Relaxed structures: P-6m2 WN(10-10) on Im-3m W(100)

5 cells of WN(10-10) on 4 of W(100), with [1-21-6] along [001]; the film is strained by −0.7% and −2.2% in the plane and +1.6% along its normal. The learned potential PET-MAD placed the film on the substrate, for up to three pairs of terminations. DFT then relaxed up to 6 Å on each side of the interface, with the rest of the substrate held and the rest of the film rigid, and the same atoms of each slab alone.

The strained slab of P-6m2 WN(10-10) alone (25 N and 25 W atoms), relaxed in r2SCAN+rVV10:
50
Lattice="6.3177 0 0 0 6.3177 0 0 0 24" pbc="T T F"
N 5.672 1.245 6.683
N 1.881 2.508 6.683
N 4.408 3.772 6.683
N 0.618 5.035 6.683
N 3.145 6.299 6.683
W 1.249 0.613 7.412
W 3.776 1.877 7.412
W 6.303 3.14 7.412
W 2.513 4.404 7.412
W 5.04 5.667 7.412
N 2.514 1.245 9.079
N 5.04 2.509 9.079
N 1.25 3.772 9.079
N 3.777 5.036 9.079
N 6.304 6.299 9.079
W 4.408 0.613 9.877
W 0.617 1.876 9.877
W 3.144 3.14 9.877
W 5.671 4.404 9.877
W 1.881 5.667 9.877
N 5.67 1.243 11.535
N 1.879 2.507 11.535
N 4.406 3.77 11.535
N 0.616 5.034 11.535
N 3.143 6.297 11.535
W 1.251 0.614 12.377
W 3.778 1.878 12.377
W 6.305 3.141 12.377
W 2.515 4.405 12.377
W 5.042 5.668 12.377
N 2.517 1.249 14.028
N 5.044 2.512 14.028
N 1.253 3.776 14.028
N 3.78 5.039 14.028
N 6.307 6.303 14.028
W 4.414 0.618 14.885
W 0.623 1.882 14.885
W 3.151 3.145 14.885
W 5.678 4.409 14.885
W 1.887 5.672 14.885
N 5.673 1.249 16.552
N 1.882 2.512 16.552
N 4.409 3.776 16.552
N 0.619 5.039 16.552
N 3.146 6.303 16.552
W 1.251 0.616 17.288
W 3.779 1.88 17.288
W 6.306 3.143 17.288
W 2.515 4.407 17.288
W 5.042 5.67 17.288
